Relaxed structures from a DFT study of interstitial H in amorphous In-Ga oxide (In:Ga = 1:2)

They can include metastable forms and reference structures, such as a clean host or a free molecule. Learned potentials proposed many of the starting structures, and made any amorphous part.

A periodic cell (Ga48HIn24O108, charge +1), relaxed in HSE06:
181
Lattice="13.0232 0 0 0 13.0232 0 0 0 13.0232" pbc="T T T"
O 2.346 10.419 0.056
O 0.511 7.172 0.171
O 9.655 9.96 0.546
Ga 11.355 10.615 0.454
O 2.981 1.166 0.598
O 0.51 2.208 0.63
O 9.318 3.349 0.559
Ga 9.355 8.082 0.627
Ga 2.729 12.287 0.559
O 12.024 4.356 0.725
O 8.543 6.292 0.717
Ga 7.508 3.465 1
O 9.054 12.467 1.021
In 2.254 8.437 1.089
In 5.1 10.598 1.19
O 11.107 1.3 1.304
O 6.733 1.782 1.285
In 3.535 4.89 1.252
Ga 0.47 5.672 1.259
O 6.906 9.524 1.438
O 1.021 12.684 1.545
Ga 8.188 10.893 1.699
In 5.888 7.604 1.768
O 6.575 12.158 1.894
Ga 1.679 1.594 2.046
Ga 11.956 2.899 2.018
O 5.204 5.642 2.126
O 2.15 6.272 2.095
O 4.216 8.816 2.068
O 3.639 11.735 2.091
O 11.724 11.004 2.183
O 9.441 8.331 2.525
O 2.725 3.538 2.679
In 10.109 12.965 2.732
O 7.705 4.07 2.76
O 1.738 9.363 2.838
Ga 6.737 0.727 2.908
O 12.85 5.283 3.001
In 0.666 11.158 3.032
O 0.229 2.225 3.129
O 9.982 5.718 3.217
O 2.789 1.045 3.401
O 6.964 6.897 3.416
O 9.038 11.084 3.429
O 10.745 2.968 3.505
Ga 6.268 5.038 3.513
In 10.713 9.63 3.539
Ga 8.765 7.064 3.614
O 8.406 0.888 3.712
Ga 9.305 4.054 3.741
Ga 3.883 2.43 3.766
Ga 3.595 12.424 3.797
In 1.7 5.094 3.929
O 5.243 0.804 4.034
Ga 11.593 6.193 3.995
O 11.948 7.962 4.008
Ga 3.328 9.23 3.993
O 5.25 3.588 4.116
O 11.303 0.039 4.436
H 6.075 9.918 4.542
O 4.43 10.755 4.462
O 1.918 11.856 4.473
O 12.456 10.381 4.631
In 12.212 2.006 4.915
O 4.436 7.937 4.92
O 6.847 9.542 5.002
Ga 0.246 8.626 5.228
O 3.141 5.315 5.334
O 8.652 7.228 5.45
O 2.051 9.007 5.407
O 0.554 3.914 5.546
O 8.801 4.336 5.471
O 6.284 5.381 5.489
O 0.867 6.659 5.456
In 6.417 7.533 5.594
O 10.11 9.916 5.648
In 8.195 10.962 5.624
In 9 1.224 5.691
O 3.508 2.566 5.669
Ga 11.348 11.613 5.673
Ga 4.625 4.402 5.767
O 11.205 5.687 5.79
O 0.739 1.365 6.154
O 7.274 2.133 6.241
Ga 4.738 11.211 6.231
In 5.288 1.302 6.257
In 2.942 7.238 6.259
O 6.345 12.215 6.302
O 10.715 2.094 6.433
Ga 1.815 2.799 6.407
Ga 12.91 5.418 6.433
In 1.606 12.56 6.378
O 3.681 12.716 6.354
O 9.586 12.354 6.459
Ga 7.272 3.97 6.605
Ga 9.429 5.922 6.559
O 12.751 11.723 6.856
O 12.401 8.476 6.967
Ga 10.596 8.872 7.11
O 5.397 3.611 7.263
O 4.224 6.114 7.593
O 4.721 9.909 7.554
O 6.56 7.833 7.722
O 7.804 10.778 7.796
O 8.371 4.918 7.869
O 9.831 7.372 7.88
O 2.125 3.355 8.098
O 2.252 8.219 8.085
Ga 10.995 1.828 8.214
O 0.145 5.644 8.204
O 5.551 0.82 8.259
O 10.544 10.29 8.307
Ga 6.678 12.361 8.264
Ga 6.47 9.617 8.498
Ga 9.49 11.875 8.547
In 0.34 7.689 8.612
Ga 12.654 12.117 8.627
O 1.246 12.976 8.668
O 11.09 0.054 8.753
In 3.881 4.341 8.782
Ga 5.476 6.768 8.778
Ga 3.491 9.28 8.84
O 8.22 0.213 8.872
O 12.283 2.997 8.866
Ga 0.819 4.149 9.257
O 9.72 2.567 9.401
O 5.795 11.268 9.563
Ga 8.518 4.528 9.71
In 9.026 7.758 9.825
O 4.684 8.147 9.786
O 12.808 10.693 9.804
Ga 5.055 1.198 9.919
O 7.488 9.125 9.932
O 2.301 5.087 9.988
O 5.331 5.389 9.996
Ga 11.076 10.143 10.114
Ga 8.153 1.57 10.186
O 7.282 3.251 10.156
O 3.008 10.411 10.2
Ga 1.82 0.559 10.267
O 4.452 2.874 10.324
Ga 11.241 3.483 10.349
O 7.878 6.167 10.424
O 3.633 0.186 10.481
O 10.915 8.367 10.479
O 9.688 11.278 10.462
O 0.541 7.787 10.636
O 1.465 2.289 10.935
O 12.821 4.557 10.886
O 10.016 4.747 10.89
Ga 4.488 11.374 10.909
O 6.466 0.949 11.055
Ga 5.776 4.028 11.212
In 1.198 10.459 11.363
In 1.712 6.235 11.525
Ga 4.665 8.056 11.643
Ga 7.229 9.722 11.661
O 1.19 12.575 11.708
O 9.002 0.937 11.775
O 11.606 2.299 11.789
Ga 12.18 7.913 11.951
O 5.347 9.748 11.969
In 3.17 2.482 12.075
O 8.246 8.237 12.126
Ga 9.358 12.114 12.113
Ga 7.423 6.371 12.247
O 7.595 11.411 12.249
Ga 0.24 3.408 12.279
O 3.091 7.543 12.376
O 12.508 9.676 12.428
O 11.263 12.141 12.447
O 6.983 4.476 12.567
O 4.4 3.961 12.656
O 5.796 7.086 12.713
O 4.631 12.099 12.656
In 6.537 0.126 12.944
Ga 10.122 1.889 12.851
In 12.767 0.387 13.004
O 1.605 4.638 13.009
In 10.195 5.19 12.995
O 10.883 7.166 13.007

A periodic cell (Ga48HIn24O108, charge +1), relaxed in r2SCAN:
181
Lattice="13.0232 0 0 0 13.0232 0 0 0 13.0232" pbc="T T T"
In 12.755 0.426 -0.001
O 2.231 10.438 0.084
O 0.449 7.222 0.184
Ga 11.287 10.646 0.439
O 9.31 3.387 0.579
O 8.444 6.369 0.63
Ga 9.242 8.149 0.572
O 9.577 10.008 0.586
O 2.958 1.116 0.666
O 0.52 2.267 0.659
O 12.014 4.417 0.694
Ga 2.694 12.255 0.684
Ga 7.462 3.451 0.926
O 9.014 12.524 1.046
In 2.227 8.414 1.104
In 3.546 4.817 1.161
Ga 0.471 5.678 1.229
O 11.131 1.338 1.279
O 6.717 1.798 1.303
O 6.879 9.537 1.519
In 5.091 10.652 1.506
O 0.965 12.683 1.567
In 5.88 7.6 1.723
Ga 8.161 10.934 1.714
Ga 12.043 2.937 1.983
O 6.578 12.191 1.97
Ga 1.732 1.636 2.089
O 5.213 5.627 2.058
O 2.163 6.232 2.077
O 4.176 8.772 2.094
O 11.68 10.963 2.17
O 3.497 11.691 2.244
O 9.4 8.299 2.5
O 2.768 3.456 2.631
In 10.133 0.008 2.716
O 7.666 4.109 2.662
Ga 6.791 0.794 2.929
O 1.661 9.3 2.861
O 12.868 5.213 2.974
In 0.616 11.136 3.026
O 0.29 2.272 3.146
O 9.977 5.631 3.158
O 10.8 2.928 3.445
O 6.947 6.935 3.429
O 2.766 0.996 3.5
Ga 9.287 3.905 3.536
Ga 6.241 5.036 3.482
In 10.662 9.6 3.541
O 8.979 11.096 3.466
Ga 8.774 6.988 3.563
O 8.473 1.022 3.694
Ga 3.942 2.354 3.76
In 1.733 5.028 3.889
Ga 11.604 6.12 3.94
O 5.311 0.896 4.02
O 11.889 7.9 3.995
Ga 3.299 9.162 3.987
Ga 3.481 12.347 4.004
O 5.226 3.617 4.092
O 11.398 0.043 4.364
O 4.438 10.649 4.365
O 1.787 11.775 4.544
O 12.394 10.328 4.627
In 12.282 1.997 4.916
O 4.404 7.881 4.936
Ga 0.221 8.585 5.183
O 8.775 4.011 5.309
O 3.121 5.28 5.346
O 0.843 6.639 5.414
O 8.734 7.03 5.431
O 2.026 8.968 5.41
O 0.586 3.884 5.547
O 6.333 5.341 5.465
In 6.386 7.502 5.542
O 10.056 9.94 5.646
In 8.197 11.054 5.602
Ga 11.356 11.668 5.638
In 9.043 1.336 5.708
O 3.559 2.54 5.686
O 11.241 5.535 5.731
Ga 4.621 4.383 5.767
O 6.737 9.578 5.94
Ga 5.051 10.962 6.068
O 3.79 12.544 6.09
In 5.306 1.196 6.215
O 0.798 1.325 6.173
Ga 9.453 5.502 6.222
O 6.447 12.249 6.245
O 7.266 2.071 6.34
In 2.91 7.203 6.295
Ga 1.86 2.771 6.405
Ga 12.956 5.394 6.433
O 9.651 12.43 6.421
O 10.805 2.134 6.45
In 1.675 12.514 6.45
Ga 7.207 3.902 6.627
O 12.751 11.721 6.825
O 12.345 8.421 6.952
Ga 10.646 9.068 7.144
O 5.415 3.642 7.276
H 8.705 7.626 7.412
O 4.21 6.087 7.598
O 8.493 4.877 7.733
O 6.663 7.563 7.704
O 4.877 10.059 7.75
O 9.519 7.775 7.927
O 7.891 10.951 7.943
Ga 6.71 9.437 7.998
O 2.119 3.353 8.094
O 2.275 8.327 8.076
O 5.482 0.789 8.221
Ga 11.064 1.853 8.237
O 0.154 5.714 8.196
Ga 6.676 12.382 8.337
O 10.663 10.445 8.353
In 0.36 7.789 8.632
Ga 9.501 11.937 8.639
Ga 12.631 12.068 8.595
O 1.265 12.929 8.643
O 11.123 0.092 8.832
In 3.902 4.271 8.796
Ga 5.471 6.686 8.823
O 12.336 3.05 8.87
Ga 3.573 9.302 8.88
O 8.221 0.287 8.958
Ga 0.843 4.209 9.235
O 9.786 2.636 9.394
Ga 8.589 4.599 9.631
O 12.887 10.6 9.704
O 4.597 8.026 9.796
O 7.277 9.203 9.771
O 2.325 5.137 9.943
Ga 5.096 0.928 9.976
O 7.333 3.316 9.973
O 5.341 5.316 10.042
In 8.944 7.949 10.03
O 5.729 11.956 9.968
Ga 8.185 1.673 10.197
O 4.478 2.745 10.196
Ga 11.159 10.154 10.221
O 3.027 10.44 10.228
Ga 1.71 0.598 10.254
O 10.977 8.312 10.317
Ga 11.278 3.558 10.351
O 7.869 6.213 10.351
O 9.675 11.21 10.53
O 3.497 0.319 10.745
O 0.592 7.866 10.666
O 12.854 4.635 10.886
O 10.028 4.819 10.875
O 1.454 2.334 10.959
Ga 5.803 3.809 11.117
Ga 4.42 11.343 11.108
O 6.414 1.324 11.266
In 1.178 10.462 11.336
In 1.717 6.251 11.499
Ga 7.124 9.875 11.491
Ga 4.641 8.052 11.63
O 0.99 12.58 11.604
O 9.034 0.994 11.757
O 11.636 2.356 11.775
Ga 12.155 7.901 11.912
O 5.296 9.76 11.915
In 3.29 2.242 11.998
O 8.183 8.402 12.018
Ga 9.326 12.17 12.131
Ga 0.331 3.407 12.224
Ga 7.328 6.271 12.156
O 12.283 9.745 12.214
O 7.556 11.48 12.257
O 3.084 7.539 12.409
O 6.999 4.408 12.454
O 11.208 12.195 12.477
O 4.447 3.788 12.628
O 5.786 7.086 12.677
Ga 10.151 1.952 12.834
O 4.586 12.059 12.847
O 10.783 7.246 12.934
In 6.473 0.15 12.974
O 1.619 4.682 12.99
In 10.173 5.242 13.006

A periodic cell (Ga48HIn24O108, charge +1), relaxed in HSE06:
181
Lattice="13.0232 0 0 0 13.0232 0 0 0 13.0232" pbc="T T T"
In 12.759 0.417 0.029
O 2.212 10.462 0.074
O 0.466 7.243 0.192
Ga 11.3 10.603 0.432
O 9.303 3.395 0.544
O 8.478 6.356 0.609
Ga 9.266 8.132 0.567
O 9.581 9.992 0.583
O 2.938 1.108 0.655
O 0.511 2.261 0.657
O 12.009 4.422 0.709
Ga 2.7 12.252 0.708
Ga 7.466 3.452 0.918
In 2.237 8.427 1.091
O 9.025 12.502 1.071
In 3.546 4.806 1.177
Ga 0.475 5.693 1.227
O 11.117 1.346 1.28
O 6.726 1.793 1.285
O 6.879 9.546 1.535
In 5.11 10.666 1.535
O 0.967 12.675 1.585
In 5.874 7.606 1.727
Ga 8.181 10.914 1.735
Ga 12.036 2.937 1.974
O 6.59 12.199 1.97
Ga 1.73 1.636 2.092
O 5.209 5.639 2.056
O 2.174 6.217 2.071
O 4.191 8.785 2.079
O 11.755 10.803 2.146
O 3.522 11.703 2.255
O 9.409 8.292 2.506
O 2.768 3.451 2.634
In 10.096 0.053 2.731
O 7.665 4.111 2.654
O 1.705 9.316 2.841
Ga 6.782 0.807 2.917
O 12.876 5.255 2.977
In 0.617 11.115 3.041
O 0.287 2.291 3.138
O 9.966 5.639 3.199
O 10.793 2.932 3.435
O 6.944 6.943 3.43
O 2.777 0.997 3.492
Ga 9.282 3.911 3.536
Ga 6.239 5.042 3.474
O 9.001 11.089 3.468
Ga 8.768 7.001 3.581
In 10.675 9.588 3.55
O 8.458 1.055 3.687
Ga 3.943 2.356 3.767
In 1.73 5.028 3.88
O 5.321 0.917 4.027
Ga 11.6 6.12 3.956
O 11.876 7.895 4.044
Ga 3.299 9.165 3.99
Ga 3.462 12.345 4.017
O 5.213 3.634 4.082
O 11.455 0.027 4.285
O 4.425 10.653 4.386
O 12.393 10.324 4.64
O 1.774 11.78 4.551
In 12.283 1.975 4.897
O 4.408 7.897 4.948
Ga 0.207 8.584 5.218
O 8.768 3.99 5.308
O 3.128 5.297 5.311
O 0.839 6.639 5.45
O 8.717 7.008 5.45
O 2.016 8.95 5.393
O 0.601 3.885 5.534
O 6.328 5.346 5.457
In 6.378 7.504 5.552
In 8.208 11.047 5.618
Ga 11.34 11.691 5.601
In 9.011 1.368 5.702
O 3.565 2.545 5.689
O 11.239 5.518 5.74
O 10.067 9.945 5.66
Ga 4.613 4.389 5.755
O 6.762 9.574 5.955
O 0.807 1.335 6.146
Ga 5.037 10.972 6.084
O 3.771 12.551 6.092
In 5.298 1.183 6.215
Ga 9.449 5.473 6.216
O 7.24 2.084 6.338
In 2.904 7.204 6.28
O 6.435 12.239 6.267
O 9.635 12.46 6.287
O 10.804 2.103 6.43
Ga 1.862 2.776 6.401
Ga 12.955 5.372 6.43
In 1.651 12.525 6.449
Ga 7.184 3.913 6.632
O 12.722 11.762 6.806
O 12.365 8.445 6.988
Ga 10.675 9.11 7.168
O 5.4 3.679 7.277
H 8.782 7.645 7.31
O 4.157 6.083 7.602
O 8.491 4.86 7.732
O 6.615 7.569 7.706
O 4.881 10.063 7.755
O 9.521 7.828 7.911
Ga 6.718 9.44 7.998
O 7.907 10.969 7.955
O 2.116 3.348 8.092
O 2.282 8.339 8.066
O 5.494 0.811 8.219
Ga 11.042 1.847 8.226
O 0.15 5.685 8.19
Ga 6.677 12.393 8.332
O 10.677 10.476 8.385
In 0.395 7.738 8.617
Ga 12.599 12.06 8.581
O 1.235 12.933 8.636
O 11.094 0.087 8.819
In 3.89 4.264 8.8
Ga 5.42 6.693 8.806
Ga 9.484 11.913 8.757
O 12.327 3.027 8.862
Ga 3.571 9.312 8.883
O 8.218 0.279 8.986
Ga 0.838 4.195 9.24
O 9.776 2.63 9.391
Ga 8.593 4.582 9.635
O 12.899 10.611 9.703
O 4.582 8.031 9.802
O 7.303 9.216 9.768
O 2.318 5.128 9.946
O 5.702 11.968 9.945
Ga 5.09 0.925 9.973
O 7.339 3.315 10.018
O 5.334 5.321 10.024
In 8.937 7.936 10.01
Ga 1.695 0.615 10.238
Ga 8.171 1.663 10.225
O 4.489 2.749 10.205
O 3.031 10.447 10.236
Ga 11.282 3.537 10.343
O 10.951 8.303 10.318
Ga 11.191 10.133 10.255
O 7.893 6.2 10.363
O 0.564 7.78 10.642
O 9.71 11.2 10.579
O 3.481 0.337 10.739
O 12.848 4.607 10.878
O 10.04 4.802 10.865
O 1.465 2.344 10.958
Ga 5.787 3.835 11.12
Ga 4.436 11.332 11.112
O 6.416 1.29 11.265
In 1.181 10.529 11.327
In 1.739 6.243 11.506
Ga 7.148 9.863 11.502
Ga 4.65 8.058 11.633
O 0.951 12.616 11.584
O 9.045 0.98 11.77
O 11.636 2.356 11.777
Ga 12.165 7.884 11.893
O 5.317 9.759 11.892
In 3.29 2.229 11.994
O 8.198 8.39 12.014
Ga 0.335 3.401 12.222
Ga 7.339 6.276 12.16
O 12.272 9.741 12.152
Ga 9.34 12.164 12.173
O 7.567 11.48 12.25
O 3.086 7.553 12.4
O 6.96 4.425 12.474
O 11.218 12.184 12.533
O 4.408 3.793 12.625
O 5.806 7.108 12.682
Ga 10.157 1.958 12.828
O 10.809 7.234 12.933
O 4.595 12.047 12.851
In 6.475 0.134 12.971
O 1.603 4.692 12.988
In 10.191 5.235 12.973

A periodic cell (Ga48HIn24O108, charge +1), relaxed in r2SCAN:
181
Lattice="13.0232 0 0 0 13.0232 0 0 0 13.0232" pbc="T T T"
In 12.759 0.462 0.007
In 10.177 5.244 0.059
O 2.208 10.436 0.083
O 0.463 7.226 0.174
Ga 11.294 10.67 0.44
Ga 9.277 8.167 0.502
O 9.575 10.038 0.525
O 9.322 3.379 0.605
O 8.447 6.391 0.621
O 2.961 1.104 0.697
O 0.528 2.28 0.71
O 12.01 4.411 0.749
Ga 2.672 12.249 0.671
Ga 7.483 3.459 0.928
O 8.967 12.51 1.026
In 3.474 4.799 1.133
In 2.233 8.429 1.089
O 6.723 1.809 1.281
Ga 0.436 5.699 1.26
O 11.115 1.361 1.351
O 6.848 9.59 1.474
In 5.846 7.663 1.566
In 5.069 10.716 1.633
O 0.947 12.692 1.577
Ga 8.154 10.923 1.709
O 5.137 5.697 1.895
O 6.562 12.223 1.999
Ga 1.733 1.667 2.125
Ga 11.975 2.97 2.071
O 2.12 6.251 2.088
O 4.162 8.809 2.075
O 11.624 11.045 2.19
O 3.429 11.733 2.272
O 9.417 8.342 2.425
O 2.727 3.468 2.641
O 7.639 4.147 2.67
In 10.163 12.954 2.672
Ga 6.817 0.843 2.918
O 1.647 9.313 2.851
O 12.824 5.23 3.016
In 0.618 11.142 3.011
O 9.938 5.663 3.126
O 0.236 2.25 3.184
O 6.908 7 3.244
Ga 6.14 5.122 3.296
Ga 8.726 7.029 3.444
O 2.794 1.057 3.543
O 8.966 11.08 3.471
O 8.516 0.996 3.631
O 10.735 3.019 3.585
In 10.647 9.592 3.551
Ga 9.21 4.012 3.703
Ga 3.958 2.429 3.813
In 1.704 5.068 3.906
Ga 11.535 6.142 3.965
O 11.897 7.915 3.983
Ga 3.266 9.194 3.989
Ga 3.417 12.382 4.042
O 5.394 1.047 4.065
O 5.201 3.742 4.058
O 4.411 10.691 4.345
O 11.207 0.1 4.509
O 12.388 10.352 4.609
O 1.724 11.829 4.563
O 4.372 7.929 4.908
In 12.306 2.073 4.994
Ga 0.216 8.589 5.188
O 3.166 5.306 5.279
O 6.221 5.609 5.262
O 8.624 7.234 5.289
O 8.5 4.433 5.386
H 7.141 5.202 5.355
O 0.83 6.637 5.435
In 6.401 7.708 5.382
O 2.011 8.982 5.41
In 9.327 1.09 5.563
O 0.559 3.916 5.593
O 10.066 9.882 5.646
In 8.22 11.032 5.63
Ga 11.384 11.588 5.7
O 3.609 2.639 5.75
Ga 4.702 4.458 5.823
O 11.129 5.634 5.76
O 6.666 9.691 5.89
Ga 5.046 11.038 6.054
O 3.798 12.594 6.067
In 5.492 1.316 6.212
O 0.844 1.357 6.19
O 6.466 12.299 6.232
In 2.907 7.177 6.254
Ga 1.889 2.82 6.421
Ga 12.853 5.433 6.434
O 7.665 1.829 6.463
O 10.825 2.183 6.503
Ga 9.39 6.018 6.525
In 1.697 12.541 6.489
O 9.72 12.293 6.554
Ga 7.622 3.579 6.9
O 12.386 8.462 6.938
O 12.786 11.709 6.866
O 5.763 3.532 7.043
Ga 10.601 8.908 7.125
O 4.271 5.847 7.497
O 6.556 7.573 7.583
O 4.851 10.082 7.725
O 9.715 7.439 7.807
O 8.643 4.82 7.867
O 7.845 10.928 7.926
Ga 6.67 9.415 7.973
O 2.087 3.354 8.137
O 2.307 8.23 8.052
O 5.534 0.847 8.207
O 0.082 5.714 8.204
Ga 11.046 1.834 8.282
Ga 6.688 12.399 8.308
O 10.548 10.274 8.365
In 0.357 7.784 8.622
Ga 9.498 11.871 8.631
Ga 12.66 12.088 8.631
Ga 5.489 6.611 8.725
O 1.286 12.941 8.673
O 11.125 0.057 8.841
Ga 3.569 9.282 8.839
O 12.334 3.009 8.934
In 3.825 4.257 8.887
O 8.228 0.215 9.029
Ga 0.784 4.235 9.241
O 9.792 2.588 9.47
Ga 8.638 4.542 9.734
O 4.576 7.943 9.692
O 7.324 9.121 9.698
O 12.858 10.589 9.698
In 8.987 7.845 9.808
O 2.264 5.205 9.925
O 5.675 11.973 9.91
Ga 5.096 0.893 9.962
O 7.336 3.269 9.96
O 5.351 5.278 9.993
Ga 8.175 1.619 10.234
O 4.488 2.727 10.179
Ga 11.134 10.093 10.186
O 3.025 10.394 10.217
Ga 1.715 0.607 10.29
O 7.886 6.171 10.317
Ga 11.287 3.509 10.423
O 10.977 8.26 10.351
O 9.706 11.2 10.53
O 0.604 7.91 10.66
O 3.499 0.317 10.767
O 12.845 4.612 10.926
O 1.484 2.332 11.014
O 10.043 4.763 10.977
Ga 5.821 3.791 11.116
Ga 4.444 11.292 11.102
O 6.388 1.306 11.283
In 1.168 10.444 11.323
Ga 7.189 9.818 11.425
In 1.7 6.283 11.52
Ga 4.643 8.027 11.524
O 0.988 12.57 11.62
O 9.016 0.979 11.802
O 11.657 2.304 11.838
O 5.344 9.716 11.765
Ga 12.152 7.907 11.916
O 8.256 8.357 11.929
In 3.34 2.191 12.023
Ga 7.383 6.293 12.113
Ga 9.321 12.14 12.122
O 12.296 9.745 12.247
O 7.546 11.458 12.177
Ga 0.363 3.397 12.263
O 7.024 4.413 12.438
O 3.115 7.544 12.392
O 11.199 12.238 12.516
O 4.443 3.789 12.605
O 5.819 7.098 12.562
Ga 10.141 1.928 12.878
O 4.585 11.999 12.857
In 6.489 0.114 12.978
O 1.604 4.706 13.002
O 10.831 7.234 12.992

A periodic cell (Ga48HIn24O108, charge +1), relaxed in HSE06:
181
Lattice="13.0232 0 0 0 13.0232 0 0 0 13.0232" pbc="T T T"
In 12.758 0.45 0.028
In 10.202 5.234 0.03
O 2.252 10.464 0.054
O 0.484 7.225 0.183
Ga 9.298 8.147 0.497
O 9.593 10.014 0.518
Ga 11.307 10.65 0.451
O 9.326 3.382 0.579
O 8.484 6.371 0.6
O 2.939 1.097 0.691
O 0.52 2.267 0.714
Ga 2.678 12.25 0.7
O 12.012 4.409 0.773
Ga 7.497 3.457 0.925
O 8.985 12.475 1.033
In 3.475 4.783 1.149
In 2.236 8.459 1.059
O 6.755 1.797 1.267
Ga 0.447 5.7 1.268
O 11.104 1.348 1.355
O 6.84 9.593 1.478
In 5.831 7.67 1.57
In 5.082 10.727 1.616
O 0.943 12.656 1.575
Ga 8.164 10.903 1.714
O 5.134 5.705 1.883
O 6.572 12.226 1.99
Ga 1.744 1.687 2.131
Ga 11.965 2.952 2.067
O 2.135 6.228 2.092
O 4.163 8.824 2.057
O 11.611 11.032 2.207
O 3.465 11.741 2.278
O 9.422 8.339 2.428
O 2.718 3.457 2.645
O 7.64 4.144 2.669
In 10.165 12.932 2.673
O 1.664 9.34 2.814
Ga 6.835 0.842 2.908
O 12.838 5.265 3.028
In 0.593 11.129 3.022
O 9.933 5.681 3.147
O 0.228 2.239 3.179
O 6.905 7.005 3.233
Ga 6.141 5.131 3.28
O 2.827 1.049 3.525
Ga 8.719 7.041 3.455
O 8.958 11.061 3.479
O 8.531 0.969 3.627
O 10.736 3.03 3.578
In 10.637 9.587 3.566
Ga 9.217 4.029 3.699
Ga 3.97 2.425 3.829
In 1.71 5.074 3.905
O 5.161 3.786 4.034
Ga 11.534 6.149 3.969
O 11.886 7.921 4.008
Ga 3.262 9.191 3.973
O 5.446 1.105 4.082
Ga 3.386 12.363 4.051
O 4.383 10.684 4.366
O 11.21 0.094 4.503
O 12.374 10.345 4.623
O 1.686 11.85 4.556
O 4.368 7.929 4.904
In 12.32 2.067 4.988
O 6.218 5.621 5.248
Ga 0.199 8.58 5.215
O 3.153 5.312 5.286
O 8.603 7.23 5.297
O 8.508 4.445 5.378
H 7.129 5.224 5.353
In 6.39 7.713 5.388
O 1.996 8.959 5.376
In 9.349 1.077 5.544
O 0.823 6.635 5.464
O 0.565 3.912 5.585
In 8.214 11.017 5.638
O 10.057 9.867 5.651
Ga 11.383 11.588 5.704
O 3.611 2.651 5.752
Ga 4.699 4.462 5.816
O 11.126 5.642 5.763
O 6.662 9.689 5.894
Ga 5.029 11.047 6.063
O 3.772 12.583 6.058
In 5.546 1.338 6.212
O 0.86 1.371 6.179
In 2.904 7.179 6.234
O 6.454 12.293 6.237
Ga 1.898 2.833 6.427
Ga 12.846 5.412 6.425
O 7.718 1.82 6.467
O 10.84 2.167 6.486
Ga 9.388 6.024 6.53
O 9.709 12.282 6.529
In 1.686 12.556 6.484
Ga 7.657 3.575 6.867
O 12.787 11.723 6.868
O 5.807 3.511 6.968
O 12.39 8.467 6.971
Ga 10.601 8.906 7.132
O 4.265 5.809 7.502
O 6.526 7.581 7.584
O 4.846 10.082 7.729
O 9.712 7.444 7.819
O 8.651 4.813 7.865
O 7.833 10.934 7.926
O 2.323 8.224 8.032
Ga 6.663 9.418 7.979
O 2.079 3.366 8.145
O 5.523 0.849 8.197
O 0.063 5.686 8.194
Ga 11.033 1.842 8.271
O 10.544 10.294 8.342
Ga 6.677 12.402 8.307
In 0.396 7.726 8.602
Ga 9.486 11.888 8.62
Ga 12.656 12.104 8.631
Ga 5.464 6.608 8.716
O 1.277 12.959 8.673
O 11.114 0.064 8.806
Ga 3.566 9.285 8.843
O 12.326 2.991 8.939
In 3.787 4.276 8.932
O 8.213 0.219 9.026
Ga 0.763 4.23 9.249
O 9.787 2.58 9.47
Ga 8.643 4.533 9.733
O 4.566 7.942 9.692
O 7.343 9.125 9.697
O 12.836 10.631 9.734
In 8.981 7.836 9.822
O 2.23 5.23 9.927
O 5.649 11.979 9.895
Ga 5.091 0.896 9.954
O 7.347 3.27 10.001
O 5.342 5.283 9.993
Ga 11.111 10.114 10.142
Ga 8.167 1.609 10.245
O 4.496 2.739 10.182
O 3.015 10.398 10.216
Ga 1.71 0.632 10.283
O 7.904 6.162 10.334
Ga 11.286 3.481 10.43
O 10.929 8.317 10.406
O 9.713 11.234 10.514
O 0.554 7.842 10.634
O 3.492 0.338 10.763
O 12.838 4.582 10.932
O 1.503 2.348 11.02
O 10.054 4.748 10.967
Ga 5.818 3.804 11.12
Ga 4.444 11.289 11.103
O 6.389 1.28 11.274
In 1.162 10.511 11.335
Ga 7.194 9.808 11.431
In 1.691 6.285 11.54
Ga 4.645 8.027 11.523
O 0.962 12.609 11.603
O 5.348 9.715 11.744
O 9.017 0.967 11.81
O 11.654 2.292 11.849
Ga 12.16 7.928 11.922
O 8.245 8.346 11.942
In 3.348 2.175 12.027
Ga 7.385 6.293 12.125
Ga 9.333 12.13 12.126
O 7.559 11.449 12.173
Ga 0.372 3.388 12.269
O 12.389 9.732 12.331
O 3.104 7.565 12.374
O 6.995 4.422 12.459
O 11.21 12.218 12.533
O 4.42 3.78 12.61
O 5.825 7.114 12.569
Ga 10.141 1.919 12.88
O 4.609 12.005 12.851
In 6.505 0.103 12.969
O 1.601 4.706 13.006
O 10.853 7.22 12.986
